Relaxed structures from a DFT study of Mn in place of Ti paired with a vacancy of O at the 180° domain wall on (100) in tetragonal PbTiO3

They can include metastable forms and reference structures, such as a clean host or a free molecule. Learned potentials proposed many of the starting structures, and made any amorphous part.

The defect with the wall at one place (MnO107Pb36Ti35, net moment 3 μB), relaxed in r2SCAN+rVV10:
179
Lattice="8.2658 0 0 0 7.8106 0 0.0004 0.0001 35.1343" pbc="T T T"
Pb 4.103 0.198 0.001
Pb 8.233 0.198 0.002
O 2.038 1.862 0.001
O 6.17 1.865 0.001
Pb 4.102 4.103 0
Pb 8.237 4.103 0
O 2.038 5.775 0.001
O 6.17 5.772 0.001
O 0.077 1.92 1.923
O 4.21 1.919 1.923
Ti 1.888 2.006 1.946
Ti 6.02 2.006 1.948
O 0.077 5.824 1.923
O 4.21 5.825 1.924
Ti 1.887 5.912 1.947
Ti 6.021 5.911 1.947
O 2.149 3.878 1.965
O 6.281 3.879 1.968
O 2.148 7.784 1.972
O 6.282 7.784 1.968
Pb 3.766 0.027 3.91
Pb 7.899 0.028 3.91
O 2.187 1.929 3.912
O 6.32 1.926 3.912
Pb 3.766 3.933 3.91
Pb 7.899 3.932 3.91
O 2.186 5.828 3.912
O 6.319 5.831 3.911
O 0.097 1.936 5.86
Ti 1.867 1.948 5.862
O 4.228 1.936 5.862
Ti 5.998 1.949 5.865
O 2.19 3.891 5.872
O 6.323 3.891 5.867
O 0.095 5.842 5.861
O 4.229 5.842 5.861
Ti 1.865 5.854 5.865
Ti 5.999 5.854 5.862
O 2.191 7.796 5.863
O 6.323 7.796 5.865
O 2.188 1.93 7.822
O 6.322 1.936 7.82
Pb 3.767 3.901 7.821
Pb 7.899 3.897 7.821
O 2.189 5.849 7.822
O 6.32 5.845 7.82
Pb 3.766 7.801 7.82
Pb 7.899 7.805 7.822
O 0.097 1.937 9.776
Ti 1.866 1.943 9.773
O 4.228 1.941 9.78
Ti 5.999 1.943 9.781
O 2.191 3.891 9.766
O 6.322 3.893 9.771
O 0.095 5.846 9.776
Ti 1.863 5.845 9.783
O 4.229 5.841 9.779
Ti 5.999 5.846 9.772
O 2.191 7.797 9.792
O 6.32 7.797 9.779
O 6.324 1.947 11.729
O 2.19 1.958 11.734
Pb 3.77 3.894 11.724
Pb 7.898 3.89 11.737
O 2.186 5.821 11.738
O 6.315 5.837 11.731
Pb 3.771 7.803 11.723
Pb 7.895 7.808 11.736
O 2.198 7.796 13.647
O 0.091 1.94 13.672
Ti 1.853 1.935 13.68
Ti 6.019 1.937 13.709
O 4.239 1.954 13.705
O 2.182 3.888 13.734
O 6.338 3.897 13.695
O 0.087 5.847 13.694
O 4.229 5.822 13.706
Ti 1.858 5.856 13.701
Ti 6.008 5.857 13.677
O 6.298 7.794 13.669
Pb 3.792 0.011 15.591
O 2.182 1.843 15.643
O 6.312 1.953 15.641
Pb 3.78 3.916 15.573
O 2.167 5.905 15.645
Pb 7.915 3.949 15.661
O 6.306 5.833 15.65
Pb 7.977 7.756 15.725
O 0.119 1.826 17.576
O 4.197 1.897 17.583
Ti 5.981 1.951 17.576
Ti 1.917 2.056 17.581
O 2.175 3.822 17.595
O 6.316 3.909 17.572
Mn 2.036 5.938 17.576
O 4.131 5.858 17.575
Ti 5.926 5.874 17.572
O 0.206 6.015 17.595
O 6.274 7.785 17.564
Pb 7.955 4.035 19.446
Pb 7.996 7.807 19.405
O 2.16 1.777 19.5
O 6.308 1.924 19.5
O 6.296 5.828 19.491
O 2.175 5.926 19.502
Pb 3.831 0.059 19.585
Pb 3.8 3.978 19.59
O 2.12 3.869 21.349
Ti 6.065 2.026 21.429
O 6.29 3.882 21.431
O 0.062 1.913 21.503
O 4.226 1.93 21.454
Ti 1.87 1.995 21.466
O 0.066 5.831 21.473
O 4.21 5.79 21.465
Ti 1.888 5.923 21.452
Ti 6.045 5.927 21.475
O 2.156 7.782 21.528
O 6.24 7.776 21.478
Pb 4.179 0.218 23.402
Pb 8.261 0.188 23.411
O 2.025 1.933 23.406
O 6.15 1.879 23.417
Pb 0.025 4.089 23.42
Pb 4.167 4.094 23.425
O 2.014 5.709 23.403
O 6.153 5.761 23.413
O 3.997 1.922 25.333
O 8.133 1.925 25.327
Ti 6.325 2.006 25.348
O 3.997 5.823 25.321
O 8.129 5.823 25.329
Ti 2.192 5.909 25.343
O 1.917 7.785 25.337
Ti 2.189 2.005 25.351
O 1.919 3.88 25.409
O 6.049 3.882 25.383
Ti 6.323 5.908 25.362
O 6.058 7.785 25.37
Pb 0.314 0.028 27.317
Pb 4.443 0.035 27.318
O 1.891 1.905 27.318
O 6.02 1.923 27.32
Pb 0.315 3.937 27.317
Pb 4.442 3.932 27.32
O 6.02 5.834 27.318
O 1.889 5.851 27.315
O 3.98 1.932 29.272
O 8.114 1.932 29.272
Ti 2.208 1.956 29.271
Ti 6.343 1.957 29.27
O 1.886 3.89 29.259
O 6.017 3.89 29.271
O 3.981 5.84 29.272
O 8.113 5.84 29.272
Ti 2.21 5.864 29.269
Ti 6.341 5.863 29.274
O 1.883 7.795 29.282
O 6.016 7.795 29.273
Pb 0.308 0.033 31.227
Pb 4.441 0.034 31.226
O 1.888 1.931 31.224
O 6.021 1.925 31.225
Pb 0.309 3.939 31.226
Pb 4.442 3.937 31.227
O 1.889 5.823 31.224
O 6.022 5.829 31.225
O 3.997 1.92 33.212
O 8.131 1.919 33.212
Ti 2.186 2.007 33.188
Ti 6.32 2.007 33.188
O 1.925 3.879 33.173
O 6.059 3.879 33.168
O 3.998 5.824 33.212
O 8.131 5.824 33.212
Ti 2.187 5.912 33.188
Ti 6.319 5.912 33.189
O 1.927 7.784 33.163
O 6.059 7.784 33.168
